Relaxed point defects in BePLi (P4/nmm)

Each is one defect in a periodic cell, named by the atoms that it adds and removes. Nearby atoms may have rearranged, and its site needn't be the most stable one. Unless it was free, the lattice is the bulk crystal's, which may come from another functional.

One P vacancy (Be20Li20P19, charge +3), relaxed in r2SCAN+rVV10:
59
Lattice="3.602 7.2039 -5.9831 3.602 7.2039 5.9831 7.2039 -3.602 -5.9831" pbc="T T T"
Li 9.774 2.573 -9.825
Li 8.092 0.957 -8.142
Li 8.15 4.449 -8.082
P 9.93 2.695 -7.293
P 9.866 6.301 -7.291
P 6.254 6.339 -7.236
Be 8.158 -0.701 -6.144
Be 4.448 6.108 -6.143
Be 6.298 0.907 -5.951
Be 8.137 2.69 -6.004
Be 6.316 4.499 -5.95
Be 9.908 4.497 -5.981
Be 8.099 6.267 -5.954
Be 11.677 6.304 -5.959
Be 9.888 8.111 -6.015
Be 11.667 9.887 -5.966
P 8.146 0.804 -4.666
P 4.499 0.955 -4.674
P 8.114 4.452 -4.674
P 4.467 4.604 -4.662
P 7.997 8.099 -4.652
P 11.637 8.094 -4.674
Li 6.205 -0.789 -3.859
Li 6.306 2.704 -3.872
Li 9.946 2.691 -3.877
Li 6.408 6.192 -3.857
Li 9.896 6.259 -3.857
Li 9.906 9.906 -3.844
Li 6.437 10.04 -3.841
Li 4.562 0.933 -2.165
Li 8.051 4.475 -2.164
Li 8.12 11.655 -2.158
Li 8.061 0.872 -2.107
Li 4.547 4.536 -2.105
Li 8.06 8.163 -2.099
Li 4.507 8.106 -1.923
P 2.73 2.715 -1.314
P 6.305 2.705 -1.307
P 9.877 2.692 -1.316
P 6.345 6.308 -1.305
P 9.957 6.273 -1.256
P 6.281 9.918 -1.306
P 9.907 9.908 -1.277
Be 2.905 0.936 -0.162
Be 9.705 4.472 -0.162
Be 4.544 2.725 0.018
Be 2.761 4.523 -0.004
Be 6.325 4.5 -0.032
Be 4.535 6.306 0.024
Be 8.113 6.342 0.028
Be 6.306 8.113 0.003
Be 8.076 9.922 -0.021
Be 6.249 11.691 -0.002
P 4.577 4.516 1.312
P 8.215 4.511 1.332
P 4.505 8.106 1.301
Li 6.317 6.35 2.128
Li 6.263 9.916 2.107
Li 4.503 8.105 3.865

One P vacancy (Be20Li20P19, charge -3), loosely relaxed in r2SCAN+rVV10:
59
Lattice="3.602 7.2039 -5.9831 3.602 7.2039 5.9831 7.2039 -3.602 -5.9831" pbc="T T T"
Li 10.169 2.763 -9.871
Li 8.197 0.893 -8.108
Li 8.136 4.534 -8.129
P 9.949 2.774 -7.279
P 6.286 6.243 -7.291
P 9.92 6.346 -7.276
Be 8.045 -0.926 -6.007
Be 6.349 0.858 -6.032
Be 8.137 2.754 -5.978
Be 6.322 4.489 -6.029
Be 9.938 4.56 -5.987
Be 4.425 6.31 -6.016
Be 11.738 6.309 -5.985
Be 8.039 6.393 -5.965
Be 9.922 8.135 -5.982
Be 4.521 8.098 -4.825
P 4.556 0.841 -4.68
P 8.131 0.966 -4.718
P 4.531 4.424 -4.721
P 8.125 4.551 -4.691
P 8.129 8.148 -4.682
P 11.773 8.118 -4.722
Li 6.21 6.429 -3.955
Li 6.177 9.763 -3.96
Li 6.55 -0.949 -3.892
Li 6.334 2.684 -3.892
Li 9.94 2.699 -3.93
Li 9.893 6.427 -3.926
Li 9.925 9.831 -3.889
Li 8.108 0.889 -2.161
Li 4.585 8.125 -2.173
Li 8.123 8.079 -2.188
Li 4.478 4.508 -2.131
Li 8.156 4.518 -2.137
Li 8.169 11.715 -2.135
Li 4.332 0.901 -1.976
P 9.87 2.618 -1.432
P 9.882 6.335 -1.426
P 6.301 2.72 -1.319
P 2.691 2.777 -1.314
P 6.342 6.29 -1.311
P 6.338 9.878 -1.318
P 9.947 9.862 -1.317
Be 10.09 4.469 -0.177
Be 8.157 2.689 -0.059
Be 6.353 11.689 -0.058
Be 4.441 2.678 -0.005
Be 2.724 4.529 -0.044
Be 6.364 4.499 -0.034
Be 4.554 6.327 0
Be 8.175 6.265 -0.027
Be 6.352 8.088 -0.009
Be 8.131 9.844 0.004
P 8.291 4.472 1.248
P 4.57 4.521 1.277
P 4.553 8.122 1.318
Li 6.362 6.256 2.127
Li 6.342 9.945 2.132
Li 4.69 8.116 4.054

One P vacancy (Be20Li20P19, charge -1, atomic moments summing to 0.7 μB), relaxed in r2SCAN+rVV10:
59
Lattice="3.602 7.2039 -5.9831 3.602 7.2039 5.9831 7.2039 -3.602 -5.9831" pbc="T T T"
Li 10.076 2.807 -9.828
Li 8.143 0.9 -8.102
Li 8.151 4.486 -8.113
P 6.317 6.27 -7.363
P 9.918 2.694 -7.259
P 9.876 6.313 -7.256
Be 8.076 -0.892 -6.076
Be 4.544 6.297 -6.079
Be 6.338 0.888 -5.997
Be 8.12 2.689 -5.952
Be 6.277 4.517 -5.997
Be 9.878 4.506 -5.955
Be 8.047 6.328 -5.974
Be 11.674 6.32 -5.954
Be 9.855 8.118 -5.986
P 4.536 0.89 -4.668
P 8.118 0.854 -4.674
P 4.494 4.55 -4.675
P 8.074 4.516 -4.666
P 7.935 8.117 -4.689
P 11.668 8.124 -4.683
Li 6.43 -0.973 -3.872
Li 6.303 2.7 -3.877
Li 9.908 2.666 -3.884
Li 9.845 6.34 -3.906
Li 6.165 6.384 -3.872
Li 9.91 9.911 -3.858
Li 6.119 9.786 -3.848
Li 4.463 0.876 -2.11
Li 8.082 0.861 -2.109
Li 8.148 4.531 -2.109
Li 4.527 4.55 -2.114
Li 8.069 8.124 -2.128
Li 8.083 11.705 -2.122
Li 4.496 8.11 -1.938
P 9.903 6.335 -1.377
P 2.708 2.699 -1.329
P 6.306 2.705 -1.306
P 9.908 2.711 -1.327
P 6.335 6.306 -1.281
P 6.293 9.918 -1.275
P 9.909 9.906 -1.283
Be 2.53 0.853 -0.082
Be 10.078 4.55 -0.08
Be 4.478 2.697 -0.009
Be 8.134 2.712 -0.011
Be 2.703 4.481 -0.001
Be 6.355 4.502 -0.01
Be 4.536 6.293 0.026
Be 8.161 6.283 0.004
Be 6.334 8.106 0.024
Be 8.093 9.923 0.029
Be 6.305 11.734 -0.003
P 4.546 4.49 1.298
P 8.272 4.497 1.286
P 4.505 8.107 1.318
Li 6.369 6.264 2.077
Li 6.304 9.941 2.098
Li 4.508 8.105 3.878

One P vacancy (Be20Li20P19, charge +2, atomic moments summing to 0.4 μB), relaxed in r2SCAN+rVV10:
59
Lattice="3.602 7.2039 -5.9831 3.602 7.2039 5.9831 7.2039 -3.602 -5.9831" pbc="T T T"
Li 9.803 2.605 -9.837
Li 8.1 0.92 -8.121
Li 8.131 4.465 -8.089
P 9.922 2.694 -7.293
P 6.274 6.32 -7.269
P 9.879 6.298 -7.293
Be 8.136 -0.823 -6.094
Be 4.472 6.232 -6.093
Be 6.308 0.905 -5.968
Be 8.125 2.681 -5.994
Be 6.305 4.502 -5.967
Be 9.902 4.495 -5.979
Be 8.096 6.277 -5.969
Be 11.684 6.307 -5.964
Be 9.883 8.111 -6.002
Be 11.687 9.905 -5.974
P 8.134 0.803 -4.673
P 4.507 0.946 -4.674
P 8.106 4.46 -4.673
P 4.478 4.605 -4.667
P 8.002 8.093 -4.661
P 11.654 8.102 -4.68
Li 6.228 -0.812 -3.872
Li 6.306 2.704 -3.873
Li 9.931 2.685 -3.875
Li 6.382 6.217 -3.871
Li 9.894 6.272 -3.864
Li 6.409 10.007 -3.852
Li 9.906 9.906 -3.849
Li 4.523 0.918 -2.139
Li 8.072 0.88 -2.11
Li 4.536 4.528 -2.11
Li 8.09 4.49 -2.139
Li 8.081 8.146 -2.105
Li 8.113 11.693 -2.137
Li 4.506 8.107 -1.946
P 2.717 2.701 -1.312
P 6.304 2.704 -1.306
P 9.893 2.705 -1.313
P 6.332 6.314 -1.309
P 9.938 6.29 -1.286
P 6.289 9.919 -1.306
P 9.907 9.908 -1.284
Be 2.786 0.915 -0.118
Be 9.824 4.491 -0.118
Be 4.525 2.705 0.01
Be 2.735 4.504 -0.009
Be 6.329 4.502 -0.02
Be 4.527 6.302 0.019
Be 8.115 6.334 0.013
Be 6.312 8.115 0.004
Be 8.087 9.932 -0.01
Be 6.275 11.71 -0.006
P 4.56 4.508 1.304
P 8.209 4.517 1.319
P 4.505 8.106 1.301
Li 6.322 6.336 2.119
Li 6.277 9.92 2.108
Li 4.504 8.106 3.863

One P vacancy (Be20Li20P19, charge -2, atomic moments summing to 0.5 μB), loosely relaxed in r2SCAN+rVV10:
59
Lattice="3.602 7.2039 -5.9831 3.602 7.2039 5.9831 7.2039 -3.602 -5.9831" pbc="T T T"
Li 10.072 2.756 -9.898
Li 8.201 0.907 -8.117
Li 8.114 4.525 -8.132
P 9.948 2.774 -7.29
P 6.287 6.25 -7.308
P 9.917 6.339 -7.286
Be 4.399 6.298 -6.124
Be 8.123 -0.845 -6.001
Be 6.351 0.868 -5.997
Be 8.137 2.75 -5.989
Be 6.323 4.499 -6.035
Be 9.936 4.56 -5.989
Be 11.732 6.308 -5.986
Be 8.043 6.384 -5.976
Be 9.912 8.126 -5.978
Be 4.578 8.072 -4.871
P 4.547 0.878 -4.667
P 8.142 0.962 -4.703
P 4.518 4.501 -4.727
P 8.12 4.54 -4.692
P 8.134 8.128 -4.657
P 11.762 8.116 -4.72
Li 6.499 -0.933 -3.886
Li 6.332 2.705 -3.89
Li 9.944 2.705 -3.943
Li 6.326 6.377 -3.938
Li 9.911 6.398 -3.889
Li 6.23 9.775 -3.942
Li 9.923 9.835 -3.882
Li 8.088 0.88 -2.16
Li 4.589 8.141 -2.162
Li 8.147 8.083 -2.154
Li 8.182 11.7 -2.154
Li 4.484 4.522 -2.128
Li 8.142 4.507 -2.138
Li 4.35 0.9 -1.995
P 9.843 2.596 -1.461
P 6.289 2.716 -1.317
P 2.698 2.768 -1.295
P 6.353 6.299 -1.308
P 9.931 6.282 -1.343
P 6.337 9.876 -1.322
P 9.944 9.858 -1.309
Be 10.038 4.368 -0.178
Be 8.135 2.683 -0.066
Be 6.333 11.685 -0.069
Be 4.456 2.672 0.017
Be 2.736 4.536 -0.039
Be 6.354 4.497 -0.031
Be 4.554 6.332 0
Be 8.164 6.284 -0.004
Be 6.35 8.097 -0.003
Be 8.122 9.876 -0.005
P 4.569 4.525 1.279
P 8.265 4.474 1.252
P 4.548 8.125 1.316
Li 6.345 6.276 2.126
Li 6.339 9.946 2.135
Li 4.688 8.126 4.016

One P vacancy (Be20Li20P19, charge -4, atomic moments summing to 0.4 μB), loosely relaxed in r2SCAN+rVV10:
59
Lattice="3.602 7.2039 -5.9831 3.602 7.2039 5.9831 7.2039 -3.602 -5.9831" pbc="T T T"
Li 10.123 2.821 -9.876
Li 8.184 0.873 -8.099
Li 8.13 4.532 -8.149
P 9.934 2.78 -7.28
P 6.337 6.219 -7.344
P 9.936 6.347 -7.277
Be 8.066 -0.976 -5.967
Be 6.342 0.837 -6.032
Be 8.133 2.746 -5.975
Be 6.332 4.498 -6.04
Be 9.936 4.564 -5.987
Be 11.75 6.309 -5.987
Be 4.484 6.361 -5.979
Be 8.06 6.398 -5.984
Be 9.945 8.133 -5.982
P 4.547 0.832 -4.687
P 8.111 0.951 -4.714
P 4.557 4.439 -4.728
P 8.124 4.555 -4.694
Be 4.487 8.098 -4.738
P 11.804 8.118 -4.724
P 8.185 8.156 -4.695
Li 6.23 6.514 -3.979
Li 6.196 9.704 -4.001
Li 6.51 -1.013 -3.884
Li 6.331 2.68 -3.901
Li 9.92 2.699 -3.92
Li 9.904 6.427 -3.918
Li 9.936 9.856 -3.909
Li 8.132 0.878 -2.165
Li 4.482 4.533 -2.161
Li 4.561 8.128 -2.185
Li 8.132 8.073 -2.192
Li 8.17 4.515 -2.116
Li 8.162 11.739 -2.129
Li 4.337 0.906 -1.986
P 9.89 2.635 -1.413
P 9.884 6.311 -1.408
P 6.306 2.709 -1.338
P 2.714 2.809 -1.348
P 6.325 6.294 -1.325
P 6.346 9.876 -1.321
P 9.945 9.853 -1.318
Be 8.152 2.689 -0.071
Be 6.38 11.701 -0.058
Be 4.446 2.688 -0.027
Be 2.703 4.535 -0.047
Be 6.31 4.495 -0.039
Be 10.1 4.472 -0.048
Be 8.15 6.247 -0.03
Be 4.536 6.33 -0.006
Be 6.345 8.083 -0.015
Be 8.137 9.844 0.002
P 8.158 4.458 1.231
P 4.515 4.525 1.269
P 4.549 8.122 1.32
Li 6.35 6.222 2.105
Li 6.363 9.951 2.12
Li 4.719 8.111 4.137

One interstitial P atom (Be20Li20P21, charge +1), loosely relaxed in r2SCAN+rVV10:
61
Lattice="3.602 7.2039 -5.9831 3.602 7.2039 5.9831 7.2039 -3.602 -5.9831" pbc="T T T"
Li 9.899 2.675 -9.819
Li 8.071 0.927 -8.097
Li 8.142 4.477 -8.098
P 9.912 2.688 -7.252
P 6.313 6.29 -7.287
P 9.951 6.266 -7.341
Be 10.036 8.106 -6.202
Be 8.043 -0.864 -6.018
Be 6.283 0.904 -5.98
Be 8.105 2.701 -5.962
Be 6.301 4.518 -5.956
Be 9.93 4.498 -5.98
Be 4.453 6.275 -5.999
Be 8.169 6.263 -6.022
Be 11.7 6.305 -5.939
P 4.37 8.101 -4.793
P 8.246 8.104 -4.809
P 8.096 0.893 -4.674
P 8.116 4.509 -4.675
P 11.621 8.134 -4.682
P 4.519 0.895 -4.643
P 4.479 4.531 -4.632
Li 6.32 -0.873 -3.876
Li 6.3 2.68 -3.892
Li 9.909 2.723 -3.891
Li 9.888 6.278 -3.874
P 6.312 8.098 -3.849
Li 9.915 9.93 -3.834
Li 6.299 5.773 -3.579
Li 6.309 10.431 -3.584
Li 4.523 0.899 -2.126
Li 8.111 0.938 -2.122
Li 4.444 4.498 -2.056
Li 8.107 4.468 -2.118
Li 4.492 8.066 -2.06
Li 8.11 8.148 -2.05
Li 8.163 11.712 -2.057
P 6.328 2.729 -1.362
P 9.89 2.678 -1.356
P 9.865 6.34 -1.354
P 2.694 2.711 -1.303
P 9.901 9.917 -1.269
P 6.295 6.244 -1.166
P 6.311 9.966 -1.17
Be 9.786 4.504 -0.208
Be 2.707 0.897 -0.146
Be 4.559 2.728 -0.024
Be 8.107 2.702 -0.012
Be 2.708 4.484 0.027
Be 8.111 6.301 0.046
Be 6.33 4.473 0.061
Be 4.502 6.284 0.076
Be 6.304 8.105 0.051
Be 8.104 9.924 0.073
Be 6.279 11.736 0.063
P 8.195 4.474 1.301
P 4.488 8.111 1.341
P 4.53 4.468 1.351
Li 6.318 6.304 2.114
Li 6.288 9.9 2.116
Li 4.487 8.106 3.857

One interstitial P atom (Be20Li20P21, charge +3), loosely relaxed in r2SCAN+rVV10:
61
Lattice="3.602 7.2039 -5.9831 3.602 7.2039 5.9831 7.2039 -3.602 -5.9831" pbc="T T T"
Li 9.846 2.562 -9.833
Li 8.051 0.921 -8.111
Li 8.169 4.41 -8.146
P 6.326 6.166 -7.39
P 9.904 2.642 -7.281
P 9.875 6.277 -7.295
Be 6.308 7.792 -6.191
Be 4.508 6.192 -6.081
Be 9.941 8.111 -6.07
Be 7.895 -0.847 -6.003
Be 6.239 0.892 -6.019
Be 8.072 2.688 -6
Be 6.306 4.414 -6
Be 9.904 4.475 -6.01
Be 8.08 6.208 -6.037
Be 11.694 6.267 -6.006
Be 11.746 9.869 -6.023
P 4.472 0.883 -4.708
P 8.006 0.905 -4.681
P 4.466 4.467 -4.718
P 8.085 4.479 -4.703
P 4.485 8.04 -4.704
P 8.11 8.038 -4.688
P 11.672 8.07 -4.714
P 6.32 9.308 -4.65
Li 6.213 -0.898 -3.866
Li 6.248 2.686 -3.916
Li 9.908 2.924 -3.934
Li 9.964 6.207 -3.9
Li 10.014 9.925 -3.872
Li 6.284 6.085 -3.846
Li 4.548 0.871 -2.166
Li 8.092 4.481 -2.171
Li 7.839 0.882 -2.108
Li 4.513 4.539 -2.127
Li 4.505 8.059 -2.122
Li 8.064 8.089 -2.122
Li 8.337 11.61 -2.093
P 9.927 2.629 -1.404
P 6.322 2.703 -1.355
P 9.869 6.293 -1.378
P 6.302 6.272 -1.339
P 6.284 9.853 -1.325
P 9.908 9.858 -1.334
P 2.692 2.608 -1.075
Be 9.86 4.484 -0.174
Be 6.383 4.506 -0.052
Be 6.28 11.662 -0.066
Be 4.701 2.764 -0.01
Be 4.526 6.287 -0.021
Be 8.098 6.284 -0.031
Be 6.291 8.064 -0.039
Be 8.084 9.867 -0.03
Be 2.701 4.553 0.072
P 4.615 4.492 1.314
P 8.198 4.458 1.251
P 4.513 8.086 1.278
Li 6.353 6.303 2.046
Li 6.281 9.867 2.022
Li 2.691 4.055 2.72
Li 4.477 8.048 3.818

One interstitial P atom (Be20Li20P21, charge -1), loosely relaxed in r2SCAN+rVV10:
61
Lattice="3.602 7.2039 -5.9831 3.602 7.2039 5.9831 7.2039 -3.602 -5.9831" pbc="T T T"
Li 9.894 2.551 -9.778
Li 8.287 0.753 -8.189
Li 8.102 4.487 -8.063
P 9.82 6.313 -7.296
P 9.871 2.603 -7.191
P 6.327 6.413 -7.234
Be 11.589 6.3 -6.066
Be 6.347 0.884 -5.988
Be 6.317 4.53 -6.027
Be 9.852 4.477 -5.998
Be 4.498 6.351 -5.994
Be 9.849 8.106 -5.961
Be 8.063 2.681 -5.886
Be 8.105 6.32 -5.907
Be 7.964 -0.908 -5.661
Be 6.308 7.974 -5.662
P 4.522 4.525 -4.795
P 11.672 8.1 -4.752
P 8.079 4.505 -4.653
P 7.985 0.977 -4.473
P 4.423 8.009 -4.486
P 8.187 8.013 -4.474
Li 6.185 -0.878 -3.803
Li 6.079 2.703 -3.76
Li 9.94 2.822 -3.779
Li 6.281 6.203 -3.809
Li 9.984 6.272 -3.811
Li 6.282 9.898 -3.781
Li 10.022 9.852 -3.789
P 2.962 2.85 -2.579
Li 4.422 0.962 -2.21
Li 4.534 4.56 -2.206
Li 8.087 4.466 -2.08
Li 8.007 0.99 -2.011
Li 4.429 8.021 -2.012
Li 8.196 8.035 -2.011
Li 8.145 11.786 -1.997
P 9.88 2.747 -1.299
P 6.31 6.228 -1.304
P 6.281 9.895 -1.31
P 9.961 9.889 -1.309
P 6.206 2.737 -1.19
P 10.022 6.256 -1.246
P 2.683 2.691 -0.555
Be 6.306 8.013 -0.094
Be 8.161 9.902 -0.063
Be 6.275 11.764 -0.065
Be 8.065 2.711 0.011
Be 4.493 6.245 0.033
Be 8.152 6.257 -0.02
Be 6.286 4.51 0.093
Be 9.93 4.472 0.06
Be 4.605 2.707 0.368
Be 2.679 4.615 0.358
P 4.465 8.08 1.212
P 8.11 8.062 1.199
P 8.114 4.497 1.348
Li 6.175 9.82 1.325
P 4.578 4.593 1.526
Li 6.328 6.382 2.168
Li 4.807 8.378 3.735

P in place of one Li atom (Be20Li19P21, charge +2), relaxed in r2SCAN+rVV10:
60
Lattice="3.602 7.2039 -5.9831 3.602 7.2039 5.9831 7.2039 -3.602 -5.9831" pbc="T T T"
Li 9.837 2.602 -9.911
Li 8.083 0.889 -8.117
Li 8.067 4.527 -8.103
P 9.95 2.764 -7.375
P 9.88 6.309 -7.29
P 6.283 6.318 -7.248
Be 6.314 0.915 -5.982
Be 8.046 2.739 -5.958
Be 6.304 4.491 -5.992
Be 9.891 4.528 -5.999
Be 4.487 6.235 -5.97
Be 8.102 6.313 -5.969
Be 11.697 6.297 -5.999
Be 9.88 8.107 -5.989
Be 8.113 -0.837 -5.942
Be 6.342 8.088 -5.943
P 4.509 0.907 -4.664
P 8.128 0.948 -4.693
P 4.488 4.462 -4.686
P 8.114 4.494 -4.682
P 11.695 8.093 -4.692
P 4.493 8.049 -4.596
P 8.115 8.102 -4.647
Li 6.3 2.702 -3.856
Li 6.383 6.23 -3.938
Li 9.926 6.292 -3.851
Li 6.348 9.933 -3.872
Li 9.905 9.895 -3.875
Li 6.258 -0.881 -3.847
Li 9.903 2.72 -3.842
P 4.595 7.854 -2.284
Li 4.496 0.896 -2.1
Li 8.104 0.914 -2.105
Li 4.462 4.405 -2.133
Li 8.113 4.466 -2.114
Li 8.157 8.146 -2.103
Li 8.119 11.699 -2.116
P 6.246 6.379 -1.395
P 2.667 2.675 -1.26
P 6.276 2.699 -1.316
P 9.902 2.702 -1.275
P 9.921 6.275 -1.251
P 6.322 9.86 -1.339
P 9.927 9.904 -1.325
Be 4.497 2.686 0.019
Be 8.065 2.694 -0.008
Be 2.732 4.482 -0.017
Be 6.219 4.47 -0.043
Be 9.828 4.47 0.024
Be 8.154 6.366 0.031
Be 6.344 8.13 0.023
Be 8.146 9.888 0.011
Be 6.276 11.696 -0.012
Be 4.487 6.287 0.056
P 4.49 4.508 1.297
P 8.013 4.542 1.253
P 4.504 8.098 1.283
Li 6.28 6.331 2.149
Li 6.269 9.896 2.131
Li 4.493 8.084 3.87

P in place of one Li atom (Be20Li19P21, charge -2), loosely relaxed in r2SCAN+rVV10:
60
Lattice="3.602 7.2039 -5.9831 3.602 7.2039 5.9831 7.2039 -3.602 -5.9831" pbc="T T T"
Li 10.071 2.838 -9.673
Li 8.145 0.987 -8.103
Li 8.257 4.483 -8.084
P 6.365 6.237 -7.375
P 9.856 6.33 -7.163
P 9.861 2.646 -7.149
Be 8.09 -0.83 -6.162
Be 4.506 6.216 -6.161
Be 6.271 0.872 -5.975
Be 6.329 4.515 -5.974
Be 9.91 4.49 -5.951
Be 11.72 9.867 -5.967
Be 8.088 2.647 -5.891
Be 8.065 6.326 -5.915
Be 11.684 6.285 -5.942
Be 9.843 8.108 -5.913
P 4.497 8.098 -5.142
P 8.001 8.143 -4.655
P 8.061 0.798 -4.648
P 4.518 0.887 -4.632
P 8.081 4.501 -4.631
P 4.537 4.594 -4.644
P 11.69 8.113 -4.638
Li 9.871 2.643 -3.906
Li 9.847 6.335 -3.902
Li 6.299 2.695 -3.835
Li 9.901 9.898 -3.83
Li 6.444 -1.042 -3.702
Li 6.148 6.453 -3.699
Li 6.139 9.762 -3.688
P 4.501 8.109 -3.079
Li 8.088 0.75 -2.089
Li 4.589 0.848 -2.118
Li 8.005 4.538 -2.119
Li 4.513 4.634 -2.084
Li 7.952 8.114 -2.092
Li 8.052 11.607 -2.12
P 9.847 2.628 -1.396
P 2.749 2.758 -1.395
P 9.832 6.351 -1.391
P 6.297 2.693 -1.267
P 6.339 6.261 -1.177
P 6.333 9.944 -1.166
P 9.9 9.898 -1.247
Be 2.776 0.9 -0.185
Be 9.825 4.482 -0.186
Be 4.476 2.72 0.016
Be 4.509 6.307 0.041
Be 6.289 8.1 0.033
Be 2.671 4.458 0.064
Be 6.357 4.482 0.071
Be 8.131 6.265 0.069
Be 8.108 9.948 0.09
Be 6.33 11.734 0.065
P 8.2 4.444 1.324
P 4.51 4.475 1.347
P 4.496 8.096 1.353
Li 6.35 6.255 2.081
Li 6.325 9.947 2.076
Li 4.498 8.095 3.858

P in place of one Li atom (Be20Li19P21, charge -4), loosely relaxed in r2SCAN+rVV10:
60
Lattice="3.602 7.2039 -5.9831 3.602 7.2039 5.9831 7.2039 -3.602 -5.9831" pbc="T T T"
Li 10.111 2.869 -9.717
Li 8.155 0.952 -8.074
Li 8.259 4.473 -8.085
P 6.372 6.227 -7.378
P 9.85 2.633 -7.156
P 9.84 6.35 -7.169
Be 8.107 -1.105 -6.324
Be 4.5 6.472 -6.288
Be 9.904 4.495 -5.984
Be 11.69 6.3 -5.972
Be 6.272 0.863 -5.943
Be 8.081 2.647 -5.861
Be 6.315 4.531 -5.947
Be 8.045 6.381 -5.902
Be 9.852 8.122 -5.882
Be 11.735 9.876 -5.932
P 4.505 8.104 -4.982
P 8.029 0.842 -4.598
P 4.498 0.872 -4.64
P 8.087 4.53 -4.642
P 4.557 4.566 -4.603
P 11.722 8.097 -4.625
P 8.035 8.168 -4.622
Li 9.839 2.637 -3.902
Li 9.839 6.383 -3.906
Li 6.298 2.696 -3.797
Li 9.897 9.905 -3.798
Li 6.473 -1.082 -3.738
Li 6.114 6.484 -3.722
Li 6.104 9.75 -3.739
P 4.505 8.117 -2.878
Li 8.062 0.766 -2.1
Li 4.558 0.861 -2.106
Li 8.049 4.523 -2.101
Li 4.544 4.597 -2.096
Li 7.942 8.114 -2.099
Li 8.033 11.634 -2.083
P 9.826 2.622 -1.395
P 2.782 2.759 -1.395
P 9.823 6.371 -1.383
P 6.299 2.697 -1.228
P 6.352 6.237 -1.182
P 9.894 9.901 -1.214
P 6.337 9.957 -1.173
Be 10.135 4.494 -0.361
Be 2.514 0.889 -0.321
Be 4.499 6.287 0.011
Be 6.288 8.095 0
Be 4.468 2.726 0.05
Be 2.619 4.45 0.101
Be 6.346 4.47 0.105
Be 8.15 6.219 0.083
Be 8.103 9.955 0.124
Be 6.366 11.74 0.104
P 4.492 8.096 1.294
P 8.16 4.424 1.367
P 4.466 4.494 1.362
Li 6.362 6.198 2.071
Li 6.341 9.95 2.081
Li 4.545 8.055 3.71

P in place of one Li atom (Be20Li19P21, charge +1, atomic moments summing to 0.5 μB), loosely relaxed in r2SCAN+rVV10:
60
Lattice="3.602 7.2039 -5.9831 3.602 7.2039 5.9831 7.2039 -3.602 -5.9831" pbc="T T T"
Li 9.85 2.597 -9.913
Li 8.088 0.906 -8.117
Li 8.091 4.533 -8.091
P 9.921 2.753 -7.342
P 6.294 6.314 -7.277
P 9.87 6.327 -7.261
Be 8.098 -0.834 -5.989
Be 6.304 0.922 -5.981
Be 6.307 4.514 -5.987
Be 9.904 4.545 -5.993
Be 4.482 6.267 -6.01
Be 8.096 6.338 -5.96
Be 11.706 6.282 -6.022
Be 6.333 8.091 -5.979
Be 9.862 8.107 -5.972
Be 8.03 2.753 -5.927
P 8.13 0.946 -4.702
P 4.508 4.509 -4.669
P 8.113 4.515 -4.667
P 4.465 8.079 -4.712
P 11.693 8.093 -4.687
P 4.523 0.916 -4.649
P 8.081 8.123 -4.637
Li 9.903 2.722 -3.857
Li 6.348 6.229 -3.896
Li 9.91 6.316 -3.861
Li 9.908 9.893 -3.868
Li 6.307 -0.905 -3.819
Li 6.292 2.705 -3.849
Li 6.295 9.898 -3.827
P 4.517 7.514 -2.423
Li 4.514 0.892 -2.101
Li 8.106 0.881 -2.094
Li 4.499 4.446 -2.131
Li 8.096 4.487 -2.11
Li 8.111 8.149 -2.092
Li 8.097 11.689 -2.113
P 2.68 2.689 -1.29
P 6.278 2.695 -1.306
P 9.885 2.694 -1.308
P 6.317 6.33 -1.319
P 9.894 6.304 -1.281
P 6.344 9.904 -1.29
P 9.925 9.918 -1.306
Be 4.49 2.694 0.02
Be 8.075 2.687 -0.004
Be 2.736 4.481 -0.022
Be 6.266 4.473 -0.018
Be 9.835 4.479 -0.023
Be 6.332 8.136 0.007
Be 8.125 9.93 0.024
Be 6.307 11.694 -0.009
Be 4.512 6.309 0.065
Be 8.163 6.35 0.07
P 4.493 4.505 1.299
P 8.056 4.514 1.286
P 4.507 8.103 1.295
Li 6.303 6.331 2.133
Li 6.284 9.907 2.114
Li 4.489 8.093 3.871

P in place of one Li atom (Be20Li19P21, charge -1, atomic moments summing to 0.5 μB), loosely relaxed in r2SCAN+rVV10:
60
Lattice="3.602 7.2039 -5.9831 3.602 7.2039 5.9831 7.2039 -3.602 -5.9831" pbc="T T T"
Li 9.982 2.734 -9.764
Li 8.127 0.967 -8.1
Li 8.216 4.491 -8.07
P 6.364 6.243 -7.364
P 9.886 2.675 -7.21
P 9.848 6.351 -7.159
Be 8.055 -0.822 -6.131
Be 4.543 6.209 -6.129
Be 6.267 0.886 -5.985
Be 6.333 4.502 -5.986
Be 9.915 4.501 -5.965
Be 11.683 6.284 -5.952
Be 8.084 2.674 -5.928
Be 8.071 6.324 -5.908
Be 9.842 8.112 -5.9
Be 11.721 9.88 -5.948
P 4.499 8.098 -5.066
P 8.071 0.838 -4.669
P 4.526 4.551 -4.667
P 4.515 0.896 -4.644
P 8.082 4.492 -4.643
P 8.009 8.131 -4.63
P 11.699 8.105 -4.639
Li 9.885 2.674 -3.89
Li 9.858 6.318 -3.897
Li 6.298 2.696 -3.835
Li 6.222 9.862 -3.78
Li 9.9 9.897 -3.839
Li 6.407 -1.003 -3.709
Li 6.187 6.404 -3.707
P 4.504 8.108 -3.001
Li 8.069 0.805 -2.08
Li 4.577 0.863 -2.117
Li 8.02 4.524 -2.117
Li 4.531 4.578 -2.076
Li 7.987 8.1 -2.081
Li 8.072 11.626 -2.115
P 2.724 2.723 -1.357
P 9.873 2.666 -1.358
P 9.834 6.346 -1.378
P 6.299 2.693 -1.251
P 9.9 9.897 -1.276
P 6.349 6.241 -1.172
P 6.307 9.917 -1.229
Be 2.788 0.862 -0.146
Be 9.813 4.522 -0.144
Be 4.478 2.71 0.034
Be 2.691 4.471 0.032
Be 4.512 6.309 0.032
Be 6.284 8.091 0.019
Be 6.307 11.723 0.032
Be 6.357 4.479 0.084
Be 8.126 6.268 0.076
Be 8.111 9.918 0.052
P 4.501 4.483 1.347
P 4.497 8.098 1.343
P 8.189 4.458 1.35
Li 6.339 6.272 2.085
Li 6.312 9.916 2.094
Li 4.498 8.098 3.853
